Relaxed structures: Amm2 BaTiO3(100) on I4/mcm SrS2(112)

6 cells of BaTiO3(100) on 2 of SrS2(112), with [001] along [11-1]; the film is strained by +1.5% and +1.4% in the plane and −0.7% along its normal. The learned potential PET-MAD placed the film on the substrate, for up to three pairs of terminations. DFT then relaxed up to 6 Å on each side of the interface, with the rest of the substrate held and the rest of the film rigid, and the same atoms of each slab alone.

The interface (30 Ba, 90 O, 56 S, 28 Sr and 30 Ti atoms), relaxed in r2SCAN+rVV10:
234
Lattice="5.7617 0 0 0 17.2615 0 0 0 51.2" pbc="T T F"
S 4.644 6.473 6.545
S 4.644 15.104 6.545
S 3.701 1.102 7.268
S 3.706 3.219 7.268
S 3.701 9.733 7.268
S 3.706 11.85 7.268
Sr 0.785 4.351 7.362
Sr 0.781 8.599 7.364
Sr 0.785 12.982 7.362
Sr 0.781 17.229 7.364
S 3.04 6.478 7.91
S 3.04 15.109 7.91
S 1.259 2.158 9.441
S 1.259 10.789 9.441
Sr 3.385 0.006 10.125
Sr 3.382 4.313 10.124
S 0.512 5.419 10.148
S 0.517 7.526 10.148
Sr 3.385 8.637 10.125
Sr 3.382 12.944 10.124
S 0.512 14.05 10.148
S 0.517 16.156 10.148
S 5.45 2.159 10.854
S 5.45 10.79 10.854
S 3.808 6.473 12.302
S 3.808 15.104 12.302
Sr 0.14 0 12.999
S 3.021 1.106 12.999
S 3.021 3.209 12.999
Sr 0.14 4.315 12.999
Sr 0.14 8.631 12.999
S 3.021 9.737 12.999
S 3.021 11.84 12.999
Sr 0.14 12.946 12.999
S 2.234 6.473 13.695
S 2.234 15.104 13.695
S 0.576 2.158 15.161
S 0.576 10.788 15.161
Sr 2.67 0 15.858
Sr 2.67 4.315 15.858
S 5.551 5.422 15.858
S 5.551 7.524 15.858
Sr 2.67 8.631 15.858
Sr 2.67 12.946 15.858
S 5.551 14.053 15.858
S 5.551 16.155 15.858
S 4.763 2.158 16.555
S 4.763 10.788 16.555
S 3.106 6.473 18.021
S 3.106 15.104 18.021
Sr 5.199 0 18.717
S 2.319 1.106 18.717
S 2.319 3.209 18.717
Sr 5.199 4.315 18.717
Sr 5.199 8.631 18.717
S 2.319 9.737 18.717
S 2.319 11.84 18.717
Sr 5.199 12.946 18.717
S 1.531 6.473 19.414
S 1.531 15.104 19.414
S 5.664 2.16 20.895
S 5.654 10.799 20.906
Sr 2.082 4.353 21.542
S 4.952 5.416 21.534
S 4.947 7.525 21.537
Sr 2.075 8.599 21.534
S 4.69 14.055 21.523
S 4.687 16.167 21.547
Sr 1.853 17.187 21.633
Sr 1.849 13.039 21.656
S 4.036 2.199 22.241
S 4.024 10.74 22.249
S 2.681 6.477 23.726
S 1.22 15.135 23.882
Sr 4.928 4.142 24.368
Sr 4.92 8.774 24.372
S 1.282 1.176 24.461
S 1.96 3.186 24.517
S 1.936 9.749 24.486
S 1.186 11.732 24.46
S 0.783 6.461 24.561
S 3.164 15.064 24.595
Sr 4.12 0.497 24.798
Sr 4.005 12.334 24.889
O 4.537 2.193 26.626
O 4.542 10.682 26.665
O 4.612 4.89 26.787
O 4.611 7.991 26.794
O 4.909 13.64 26.862
O 4.919 16.506 26.861
Ti 0.719 6.446 27.02
Ti 3.713 15.079 26.997
Ti 0.855 0.59 27.059
Ti 3.37 3.549 27.068
O 1.838 5.049 27.14
O 1.841 7.848 27.141
Ti 3.365 9.321 27.089
Ti 0.841 12.29 27.059
O 2.077 13.558 27.082
O 2.084 16.577 27.089
O 1.855 2.073 27.23
O 1.857 10.812 27.218
Ba 3.548 0.693 28.923
O 3.424 3.542 28.939
Ba 0.495 3.562 28.893
Ba 3.465 6.436 28.855
Ba 0.491 9.326 28.896
O 3.417 9.335 28.948
Ba 3.541 12.194 28.93
Ba 0.677 15.072 28.912
O 3.511 15.073 28.924
O 0.444 0.641 28.957
O 0.345 6.445 28.96
O 0.44 12.239 28.959
Ti 0.713 0.682 30.92
O 1.913 2.084 30.896
O 4.792 2.176 30.931
Ti 3.565 3.567 30.946
O 1.893 5.042 30.874
O 4.769 4.955 30.94
Ti 0.677 6.443 30.897
O 1.892 7.842 30.878
O 4.771 7.929 30.941
O 4.788 10.708 30.933
O 1.912 10.801 30.897
Ti 0.71 12.204 30.922
O 1.944 13.587 30.895
O 4.827 13.684 30.948
Ti 3.618 15.075 30.927
O 4.827 16.462 30.948
O 1.947 16.559 30.894
Ti 3.564 9.315 30.952
O 0.49 0.682 32.88
Ba 3.485 0.694 32.879
Ba 0.604 3.571 32.879
O 3.371 3.559 32.88
O 0.49 6.436 32.88
Ba 3.485 6.448 32.879
Ba 0.604 9.325 32.879
O 3.371 9.313 32.88
O 0.49 12.19 32.88
Ba 3.485 12.202 32.879
Ba 0.604 15.079 32.879
O 3.371 15.067 32.88
Ti 0.692 0.7 34.849
Ti 3.573 3.576 34.849
Ti 0.692 6.453 34.849
Ti 3.573 9.33 34.849
Ti 0.692 12.207 34.849
Ti 3.573 15.084 34.849
O 1.925 2.064 34.851
O 4.816 2.173 34.851
O 4.806 4.941 34.851
O 1.935 5.05 34.851
O 1.925 7.818 34.851
O 4.816 7.927 34.851
O 4.806 10.695 34.851
O 1.935 10.804 34.851
O 1.925 13.572 34.851
O 4.816 13.681 34.851
O 4.806 16.449 34.851
O 1.935 16.558 34.851
O 0.49 0.682 36.822
Ba 3.485 0.694 36.822
Ba 0.604 3.571 36.822
O 3.371 3.559 36.822
O 0.49 6.436 36.822
Ba 3.485 6.448 36.822
Ba 0.604 9.325 36.822
O 3.371 9.313 36.822
O 0.49 12.19 36.822
Ba 3.485 12.202 36.822
Ba 0.604 15.079 36.822
O 3.371 15.067 36.822
Ti 0.692 0.7 38.792
O 1.925 2.064 38.793
O 4.816 2.173 38.793
Ti 3.573 3.576 38.792
O 4.806 4.941 38.793
O 1.935 5.05 38.793
Ti 0.692 6.453 38.792
O 1.925 7.818 38.793
O 4.816 7.927 38.793
Ti 3.573 9.33 38.792
O 4.806 10.695 38.793
O 1.935 10.804 38.793
Ti 0.692 12.207 38.792
O 1.925 13.572 38.793
O 4.816 13.681 38.793
Ti 3.573 15.084 38.792
O 4.806 16.449 38.793
O 1.935 16.558 38.793
O 0.488 0.683 40.745
Ba 3.485 0.693 40.734
Ba 0.605 3.57 40.734
O 3.369 3.56 40.745
O 0.488 6.437 40.745
Ba 3.485 6.447 40.734
Ba 0.605 9.324 40.734
O 3.369 9.314 40.745
O 0.488 12.191 40.745
Ba 3.485 12.201 40.734
Ba 0.605 15.078 40.734
O 3.369 15.068 40.745
Ti 0.672 0.691 42.769
O 1.944 2.087 42.755
O 4.825 2.159 42.754
Ti 3.553 3.568 42.769
O 1.944 5.036 42.754
O 4.824 4.964 42.755
Ti 0.672 6.445 42.769
O 1.944 7.841 42.755
O 4.825 7.913 42.754
Ti 3.553 9.322 42.769
O 4.824 10.718 42.755
O 1.944 10.79 42.754
Ti 0.672 12.199 42.769
O 1.944 13.595 42.755
O 4.825 13.667 42.754
Ti 3.553 15.076 42.769
O 1.944 16.544 42.754
O 4.824 16.472 42.755
O 0.482 0.681 44.645
Ba 3.499 0.695 44.583
Ba 0.618 3.572 44.583
O 3.362 3.558 44.645
O 0.482 6.435 44.645
Ba 3.499 6.449 44.583
Ba 0.618 9.326 44.583
O 3.362 9.312 44.645
O 0.482 12.189 44.645
Ba 3.499 12.203 44.583
Ba 0.618 15.079 44.583
O 3.362 15.066 44.645

The strained slab of Amm2 BaTiO3(100) alone (30 Ba, 90 O and 30 Ti atoms), relaxed in r2SCAN+rVV10:
150
Lattice="5.7617 0 0 0 17.2615 0 0 0 30.72" pbc="T T F"
O 1.843 2.07 6.532
O 4.724 2.189 6.533
O 4.728 4.952 6.535
O 1.847 5.063 6.532
O 1.848 7.828 6.532
O 4.729 7.936 6.534
O 4.722 10.701 6.532
O 1.843 10.821 6.532
O 1.854 13.584 6.537
O 4.734 13.693 6.532
O 4.735 16.459 6.533
O 1.854 16.567 6.536
Ti 0.694 0.684 6.644
Ti 3.571 3.571 6.643
Ti 0.691 6.446 6.644
Ti 3.571 9.317 6.643
Ti 0.693 12.207 6.643
Ti 3.579 15.076 6.645
Ba 3.472 0.693 8.408
Ba 0.589 3.566 8.405
Ba 3.47 6.444 8.41
Ba 0.588 9.325 8.405
Ba 3.471 12.197 8.407
Ba 0.594 15.076 8.414
O 0.485 0.689 8.501
O 3.363 3.569 8.501
O 0.486 6.445 8.501
O 3.364 9.32 8.501
O 0.484 12.201 8.501
O 3.372 15.076 8.501
Ti 0.708 0.692 10.489
O 1.913 2.084 10.473
O 4.795 2.176 10.471
Ti 3.588 3.57 10.488
O 4.794 4.961 10.472
O 1.914 5.053 10.472
Ti 0.708 6.446 10.489
O 1.913 7.838 10.474
O 4.795 7.93 10.472
Ti 3.588 9.322 10.488
O 4.794 10.714 10.472
O 1.914 10.807 10.471
Ti 0.708 12.2 10.489
O 1.914 13.591 10.473
O 4.796 13.684 10.473
Ti 3.59 15.077 10.49
O 4.795 16.468 10.474
O 1.915 16.561 10.472
O 0.492 0.686 12.435
Ba 3.486 0.698 12.434
Ba 0.606 3.575 12.434
O 3.373 3.563 12.435
O 0.492 6.44 12.435
Ba 3.486 6.452 12.434
Ba 0.606 9.329 12.434
O 3.373 9.316 12.435
O 0.492 12.193 12.435
Ba 3.486 12.205 12.434
Ba 0.606 15.082 12.434
O 3.373 15.07 12.435
Ti 0.694 0.703 14.404
O 1.927 2.068 14.406
O 4.817 2.177 14.406
Ti 3.575 3.58 14.404
O 4.808 4.945 14.406
O 1.937 5.053 14.406
Ti 0.694 6.457 14.404
O 1.927 7.822 14.406
O 4.817 7.93 14.406
Ti 3.575 9.334 14.404
O 4.808 10.699 14.406
O 1.937 10.807 14.406
Ti 0.694 12.211 14.404
O 1.927 13.575 14.406
O 4.817 13.684 14.406
Ti 3.575 15.088 14.404
O 4.808 16.452 14.406
O 1.937 16.561 14.406
O 0.492 0.686 16.377
Ba 3.486 0.698 16.377
Ba 0.606 3.575 16.377
O 3.373 3.563 16.377
O 0.492 6.44 16.377
Ba 3.486 6.452 16.377
Ba 0.606 9.329 16.377
O 3.373 9.316 16.377
O 0.492 12.193 16.377
Ba 3.486 12.205 16.377
Ba 0.606 15.082 16.377
O 3.373 15.07 16.377
Ti 0.694 0.703 18.347
O 1.927 2.068 18.348
O 4.817 2.177 18.348
Ti 3.575 3.58 18.347
O 4.808 4.945 18.348
O 1.937 5.053 18.348
Ti 0.694 6.457 18.347
O 1.927 7.822 18.348
O 4.817 7.93 18.348
Ti 3.575 9.334 18.347
O 4.808 10.699 18.348
O 1.937 10.807 18.348
Ti 0.694 12.211 18.347
O 1.927 13.575 18.348
O 4.817 13.684 18.348
Ti 3.575 15.088 18.347
O 4.808 16.452 18.348
O 1.937 16.561 18.348
O 0.49 0.687 20.3
Ba 3.487 0.697 20.289
Ba 0.607 3.574 20.289
O 3.37 3.564 20.3
O 0.49 6.441 20.3
Ba 3.487 6.45 20.289
Ba 0.607 9.327 20.289
O 3.37 9.318 20.3
O 0.49 12.194 20.3
Ba 3.487 12.204 20.289
Ba 0.607 15.081 20.289
O 3.37 15.071 20.3
Ti 0.674 0.695 22.324
O 1.945 2.091 22.31
O 4.827 2.163 22.309
Ti 3.554 3.572 22.324
O 1.946 5.04 22.309
O 4.826 4.967 22.31
Ti 0.674 6.449 22.324
O 1.945 7.844 22.31
O 4.827 7.916 22.309
Ti 3.554 9.325 22.324
O 4.826 10.721 22.31
O 1.946 10.793 22.309
Ti 0.674 12.202 22.324
O 1.945 13.598 22.31
O 4.827 13.67 22.309
Ti 3.554 15.079 22.324
O 1.946 16.547 22.309
O 4.826 16.475 22.31
Ba 3.501 0.698 24.138
Ba 0.62 3.575 24.138
Ba 3.501 6.452 24.138
Ba 0.62 9.329 24.138
Ba 3.501 12.206 24.138
Ba 0.62 15.083 24.138
O 0.483 0.685 24.2
O 3.364 3.562 24.2
O 0.483 6.439 24.2
O 3.364 9.315 24.2
O 0.483 12.192 24.2
O 3.364 15.069 24.2

The interface (30 Ba, 90 O, 56 S, 28 Sr and 30 Ti atoms), relaxed in r2SCAN+rVV10:
234
Lattice="5.7617 0 0 0 17.2615 0 0 0 51.84" pbc="T T F"
S 4.644 6.473 6.598
S 4.644 15.104 6.598
S 3.701 1.102 7.322
S 3.706 3.219 7.322
S 3.701 9.733 7.322
S 3.706 11.85 7.322
Sr 0.785 4.351 7.415
Sr 0.781 8.599 7.417
Sr 0.785 12.982 7.415
Sr 0.781 17.229 7.417
S 3.04 6.478 7.963
S 3.04 15.109 7.963
S 1.259 2.158 9.494
S 1.259 10.789 9.494
Sr 3.385 0.006 10.178
Sr 3.382 4.313 10.177
S 0.512 5.419 10.201
S 0.517 7.526 10.201
Sr 3.385 8.637 10.178
Sr 3.382 12.944 10.177
S 0.512 14.05 10.201
S 0.517 16.156 10.201
S 5.45 2.159 10.908
S 5.45 10.79 10.908
S 3.808 6.473 12.355
S 3.808 15.104 12.355
Sr 0.14 0 13.052
S 3.021 1.106 13.052
S 3.021 3.209 13.052
Sr 0.14 4.315 13.052
Sr 0.14 8.631 13.052
S 3.021 9.737 13.052
S 3.021 11.84 13.052
Sr 0.14 12.946 13.052
S 2.234 6.473 13.749
S 2.234 15.104 13.749
S 0.576 2.158 15.215
S 0.576 10.788 15.215
Sr 2.67 0 15.911
Sr 2.67 4.315 15.911
S 5.551 5.422 15.911
S 5.551 7.524 15.911
Sr 2.67 8.631 15.911
Sr 2.67 12.946 15.911
S 5.551 14.053 15.911
S 5.551 16.155 15.911
S 4.763 2.158 16.608
S 4.763 10.788 16.608
S 3.106 6.473 18.074
S 3.106 15.104 18.074
Sr 5.199 0 18.771
S 2.319 1.106 18.771
S 2.319 3.209 18.771
Sr 5.199 4.315 18.771
Sr 5.199 8.631 18.771
S 2.319 9.737 18.771
S 2.319 11.84 18.771
Sr 5.199 12.946 18.771
S 1.531 6.473 19.467
S 1.531 15.104 19.467
S 5.654 2.155 20.896
S 5.645 10.785 21.015
Sr 1.958 4.347 21.581
S 4.856 5.429 21.572
S 4.859 16.143 21.571
Sr 1.96 17.224 21.582
S 4.877 7.537 21.664
Sr 2.011 8.666 21.712
Sr 2.012 12.908 21.712
S 4.877 14.037 21.665
S 4.03 2.156 22.235
S 4.138 10.788 22.506
S 2.477 6.429 23.77
S 2.481 15.137 23.773
Sr 4.507 0.067 24.277
Sr 4.504 4.242 24.277
S 1.585 1.096 24.405
S 1.584 3.212 24.405
S 1.637 9.724 24.601
S 1.647 11.841 24.598
Sr 4.648 8.513 24.707
Sr 4.658 13.053 24.715
S 0.76 6.367 24.97
S 0.762 15.206 24.969
O 5.024 13.532 27.349
O 5.024 8.018 27.354
Ba 2.219 2.146 27.517
O 5.132 2.143 27.498
Ba 2.192 7.895 27.52
Ba 2.193 13.66 27.518
O 2.529 4.983 27.59
O 2.506 10.773 27.622
Ba 5.203 10.776 27.63
O 2.528 16.566 27.591
Ba 5.204 5.039 27.666
Ba 5.202 16.514 27.666
O 0.931 0.666 29.409
Ti 5.048 2.145 29.418
O 0.931 3.622 29.408
Ti 2.229 5.009 29.405
O 0.921 6.438 29.358
Ti 5.04 7.93 29.43
O 0.907 9.362 29.393
Ti 2.221 10.776 29.416
O 0.909 12.189 29.392
Ti 5.041 13.621 29.43
O 0.919 15.111 29.357
Ti 2.228 16.543 29.406
O 3.816 0.74 29.504
O 3.817 3.548 29.504
O 3.829 6.52 29.452
O 3.809 9.309 29.508
O 3.81 12.24 29.506
O 3.829 15.028 29.451
Ba 2.262 2.148 31.443
O 5.28 2.141 31.44
O 2.373 5.037 31.435
Ba 2.252 7.897 31.436
O 5.263 7.896 31.407
O 5.262 13.649 31.406
Ba 2.253 13.659 31.436
O 2.373 16.506 31.435
Ba 5.159 5.022 31.456
O 2.364 10.772 31.451
Ba 5.158 10.778 31.465
Ba 5.159 16.535 31.456
O 0.947 0.644 33.392
O 3.818 0.753 33.391
Ti 5.061 2.156 33.39
O 3.828 3.521 33.392
O 0.937 3.63 33.391
Ti 2.18 5.033 33.39
O 0.947 6.398 33.392
O 3.818 6.507 33.391
Ti 5.061 7.91 33.39
O 3.828 9.275 33.392
O 0.937 9.384 33.391
Ti 2.18 10.787 33.39
O 0.947 12.152 33.392
O 3.818 12.261 33.391
Ti 5.061 13.664 33.39
O 3.828 15.029 33.392
O 0.937 15.137 33.391
Ti 2.18 16.541 33.39
O 5.263 2.139 35.363
Ba 2.268 2.151 35.362
O 2.382 5.016 35.363
Ba 5.149 5.028 35.362
Ba 2.268 7.905 35.362
O 5.263 7.893 35.363
O 2.382 10.77 35.363
Ba 5.149 10.782 35.362
O 5.263 13.647 35.363
Ba 2.268 13.659 35.362
O 2.382 16.523 35.363
Ba 5.149 16.536 35.362
O 0.947 0.644 37.334
O 3.818 0.753 37.334
Ti 5.061 2.156 37.333
O 3.828 3.521 37.334
O 0.937 3.63 37.334
Ti 2.18 5.033 37.333
O 0.947 6.398 37.334
O 3.818 6.507 37.334
Ti 5.061 7.91 37.333
O 3.828 9.275 37.334
O 0.937 9.384 37.334
Ti 2.18 10.787 37.333
O 0.947 12.152 37.334
O 3.818 12.261 37.334
Ti 5.061 13.664 37.333
O 3.828 15.029 37.334
O 0.937 15.137 37.334
Ti 2.18 16.541 37.333
O 5.263 2.139 39.306
Ba 2.268 2.151 39.305
O 2.382 5.016 39.306
Ba 5.149 5.028 39.305
Ba 2.268 7.905 39.305
O 5.263 7.893 39.306
O 2.382 10.77 39.306
Ba 5.149 10.782 39.305
O 5.263 13.647 39.306
Ba 2.268 13.659 39.305
O 2.382 16.523 39.306
Ba 5.149 16.536 39.305
O 0.964 0.655 41.267
O 3.845 0.753 41.268
Ti 5.047 2.145 41.252
O 3.845 3.532 41.267
O 0.965 3.63 41.268
Ti 2.166 5.021 41.252
O 0.964 6.409 41.267
O 3.845 6.507 41.268
Ti 5.047 7.898 41.252
O 3.845 9.286 41.267
O 0.965 9.384 41.268
Ti 2.166 10.775 41.252
O 0.964 12.163 41.267
O 3.845 12.261 41.268
Ti 5.047 13.652 41.252
O 3.845 15.04 41.267
O 0.965 15.138 41.268
Ti 2.166 16.529 41.252
O 5.269 2.143 43.236
O 2.388 5.02 43.236
O 5.269 7.896 43.236
O 2.388 10.773 43.236
O 5.269 13.65 43.236
O 2.388 16.527 43.236
Ba 2.278 2.146 43.328
Ba 5.159 5.023 43.328
Ba 2.278 7.9 43.328
Ba 5.159 10.777 43.328
Ba 2.278 13.654 43.328
Ba 5.159 16.531 43.328
Ti 5.06 2.144 45.1
Ti 2.179 5.021 45.1
Ti 5.06 7.898 45.1
Ti 2.179 10.775 45.1
Ti 5.06 13.652 45.1
Ti 2.179 16.529 45.1
O 1.027 0.646 45.215
O 3.907 0.764 45.216
O 3.908 3.523 45.215
O 1.027 3.641 45.216
O 1.027 6.399 45.215
O 3.907 6.518 45.216
O 3.908 9.276 45.215
O 1.027 9.395 45.216
O 1.027 12.153 45.215
O 3.907 12.272 45.216
O 3.908 15.03 45.215
O 1.027 15.149 45.216

The strained slab of Amm2 BaTiO3(100) alone (30 Ba, 90 O and 30 Ti atoms), relaxed in r2SCAN+rVV10:
150
Lattice="5.7617 0 0 0 17.2615 0 0 0 30.72" pbc="T T F"
O 5.308 2.143 6.519
O 2.428 5.018 6.519
O 5.308 7.896 6.519
O 2.426 10.772 6.518
O 5.308 13.649 6.519
O 2.427 16.526 6.519
Ba 2.298 2.142 6.583
Ba 5.177 5.017 6.583
Ba 2.297 7.895 6.582
Ba 5.179 10.773 6.583
Ba 2.297 13.65 6.582
Ba 5.178 16.527 6.583
O 0.97 0.669 8.415
O 3.851 0.738 8.414
Ti 5.122 2.141 8.396
O 3.851 3.546 8.415
O 0.97 3.615 8.415
Ti 2.241 5.019 8.397
O 0.97 6.423 8.414
O 3.851 6.492 8.414
Ti 5.122 7.896 8.396
O 3.85 9.3 8.415
O 0.97 9.369 8.414
Ti 2.241 10.772 8.396
O 0.97 12.176 8.415
O 3.851 12.246 8.414
Ti 5.122 13.649 8.396
O 0.97 15.123 8.414
O 3.851 15.053 8.415
Ti 2.241 16.526 8.396
Ba 2.309 2.145 10.435
O 5.303 2.139 10.415
O 2.422 5.017 10.415
Ba 5.19 5.023 10.436
Ba 2.309 7.899 10.436
O 5.302 7.893 10.415
O 2.422 10.77 10.415
Ba 5.19 10.776 10.436
O 5.302 13.647 10.415
Ba 2.309 13.653 10.436
O 2.422 16.524 10.415
Ba 5.189 16.53 10.436
O 0.987 0.642 12.374
O 3.858 0.751 12.374
Ti 5.101 2.155 12.373
O 3.868 3.519 12.374
O 0.978 3.628 12.374
Ti 2.22 5.032 12.373
O 0.987 6.396 12.374
O 3.858 6.505 12.374
Ti 5.101 7.908 12.373
O 3.868 9.273 12.374
O 0.978 9.382 12.374
Ti 2.22 10.785 12.373
O 0.987 12.15 12.374
O 3.858 12.259 12.374
Ti 5.101 13.662 12.373
O 3.868 15.027 12.374
O 0.978 15.136 12.374
Ti 2.22 16.539 12.373
Ba 2.308 2.149 14.345
O 5.303 2.137 14.346
O 2.422 5.014 14.346
Ba 5.189 5.026 14.345
Ba 2.308 7.903 14.345
O 5.303 7.891 14.346
O 2.422 10.768 14.346
Ba 5.189 10.78 14.345
O 5.303 13.645 14.346
Ba 2.308 13.657 14.345
O 2.422 16.522 14.346
Ba 5.189 16.534 14.345
O 0.987 0.642 16.317
O 3.858 0.751 16.317
Ti 5.101 2.155 16.315
O 3.868 3.519 16.317
O 0.978 3.628 16.317
Ti 2.22 5.032 16.315
O 0.987 6.396 16.317
O 3.858 6.505 16.317
Ti 5.101 7.908 16.315
O 3.868 9.273 16.317
O 0.978 9.382 16.317
Ti 2.22 10.785 16.315
O 0.987 12.15 16.317
O 3.858 12.259 16.317
Ti 5.101 13.662 16.315
O 3.868 15.027 16.317
O 0.978 15.136 16.317
Ti 2.22 16.539 16.315
Ba 2.308 2.149 18.288
O 5.303 2.137 18.288
O 2.422 5.014 18.288
Ba 5.189 5.026 18.288
Ba 2.308 7.903 18.288
O 5.303 7.891 18.288
O 2.422 10.768 18.288
Ba 5.189 10.78 18.288
O 5.303 13.645 18.288
Ba 2.308 13.657 18.288
O 2.422 16.522 18.288
Ba 5.189 16.534 18.288
O 1.004 0.653 20.249
Ti 5.087 2.143 20.234
O 3.885 3.53 20.249
Ti 2.206 5.02 20.234
O 1.004 6.407 20.249
Ti 5.087 7.897 20.234
O 3.885 9.284 20.249
Ti 2.206 10.774 20.234
O 1.004 12.161 20.249
Ti 5.087 13.651 20.234
O 3.885 15.038 20.249
Ti 2.206 16.527 20.234
O 3.885 0.752 20.25
O 1.005 3.629 20.25
O 3.885 6.506 20.25
O 1.005 9.383 20.25
O 3.885 12.26 20.25
O 1.005 15.136 20.25
O 5.309 2.141 22.218
O 2.428 5.018 22.218
O 5.309 7.895 22.218
O 2.428 10.772 22.218
O 5.309 13.649 22.218
O 2.428 16.526 22.218
Ba 2.318 2.145 22.311
Ba 5.199 5.021 22.311
Ba 2.318 7.898 22.311
Ba 5.199 10.775 22.311
Ba 2.318 13.652 22.311
Ba 5.199 16.529 22.311
Ti 5.101 2.142 24.083
Ti 2.22 5.019 24.083
Ti 5.101 7.896 24.083
Ti 2.22 10.773 24.083
Ti 5.101 13.65 24.083
Ti 2.22 16.527 24.083
O 1.067 0.644 24.197
O 3.948 0.763 24.199
O 3.948 3.521 24.197
O 1.067 3.64 24.199
O 1.067 6.398 24.197
O 3.948 6.517 24.199
O 3.948 9.275 24.197
O 1.067 9.393 24.199
O 1.067 12.152 24.197
O 3.948 12.27 24.199
O 3.948 15.028 24.197
O 1.067 15.147 24.199
